Relaxed crystal structures

Hg2PuF8 (C2), relaxed in r2SCAN:
{"group": "C2", "cell": {"a": 7.483, "b": 11.514, "c": 5.281, "beta": 133.34}, "sites": [["Hg", "2a", 0, 0, 0], ["Hg", "2a", 0, 0.345, 0], ["Pu", "2a", 0, 0.6761, 0], ["F", "4c", 0.1439, 0.8451, 0.9246], ["F", "4c", 0.1886, 0.5147, 0.3516], ["F", "4c", 0.1908, 0.2471, 0.4871], ["F", "4c", 0.2473, 0.1308, 0.0663]]}

BaSc2F8 (C2/m), relaxed in r2SCAN:
{"group": "C2/m", "cell": {"a": 6.61, "b": 10.093, "c": 4.096, "beta": 98.14}, "sites": [["Ba", "2a", 0, 0, 0], ["Sc", "4h", 0.5, 0.1735, 0.5], ["F", "8j", 0.1893, 0.1429, 0.5566], ["F", "4i", 0.4042, 0, 0.2348], ["F", "4g", 0.5, 0.2303, 0]]}

BaLu2F8 (C2/m), relaxed in r2SCAN:
{"group": "C2/m", "cell": {"a": 6.879, "b": 10.368, "c": 4.218, "beta": 99.38}, "sites": [["Ba", "2a", 0, 0, 0], ["Lu", "4h", 0.5, 0.1757, 0.5], ["F", "8j", 0.1876, 0.1408, 0.5613], ["F", "4i", 0.3949, 0, 0.2254], ["F", "4g", 0.5, 0.2379, 0]]}

SrSc2F8 (C2/m), relaxed in r2SCAN:
{"group": "C2/m", "cell": {"a": 6.547, "b": 9.784, "c": 4.025, "beta": 100.06}, "sites": [["Sr", "2a", 0, 0, 0], ["Sc", "4h", 0.5, 0.1762, 0.5], ["F", "8j", 0.1894, 0.1387, 0.5674], ["F", "4i", 0.3927, 0, 0.2216], ["F", "4g", 0.5, 0.2406, 0]]}

CaSc2F8 (C2/m), relaxed in r2SCAN:
{"group": "C2/m", "cell": {"a": 6.471, "b": 9.542, "c": 4.001, "beta": 101.69}, "sites": [["Ca", "2a", 0, 0, 0], ["Sc", "4h", 0.5, 0.179, 0.5], ["F", "8j", 0.191, 0.1357, 0.5767], ["F", "4i", 0.3827, 0, 0.2105], ["F", "4g", 0.5, 0.2512, 0]]}

HgSc2F8 (C2/m), relaxed in r2SCAN:
{"group": "C2/m", "cell": {"a": 6.476, "b": 9.46, "c": 4.092, "beta": 101.86}, "sites": [["Hg", "2a", 0, 0, 0], ["Sc", "4h", 0.5, 0.1814, 0.5], ["F", "8j", 0.1947, 0.137, 0.5824], ["F", "4i", 0.3874, 0, 0.2144], ["F", "4g", 0.5, 0.2559, 0]]}

Li2UF8 (I4/mmm), relaxed in r2SCAN:
{"group": "I4/mmm", "cell": {"a": 5.17, "c": 10.098}, "sites": [["U", "2a", 0, 0, 0], ["Li", "4d", 0, 0.5, 0.25], ["F", "16m", 0.2341, 0.2341, 0.1233]]}

Na2UF8 (I4/mmm), relaxed in r2SCAN:
{"group": "I4/mmm", "cell": {"a": 5.497, "c": 10.466}, "sites": [["U", "2a", 0, 0, 0], ["Na", "4d", 0, 0.5, 0.25], ["F", "16m", 0.2215, 0.2215, 0.1182]]}

SrSc2F8 (C2/m), relaxed in HSE06:
{"group": "C2/m", "cell": {"a": 6.567, "b": 9.824, "c": 4.04, "beta": 99.72}, "sites": [["Sr", "2a", 0, 0, 0], ["Sc", "4h", 0.5, 0.1761, 0.5], ["F", "8j", 0.1893, 0.1398, 0.5667], ["F", "4i", 0.3929, 0, 0.2255], ["F", "4g", 0.5, 0.2399, 0]]}
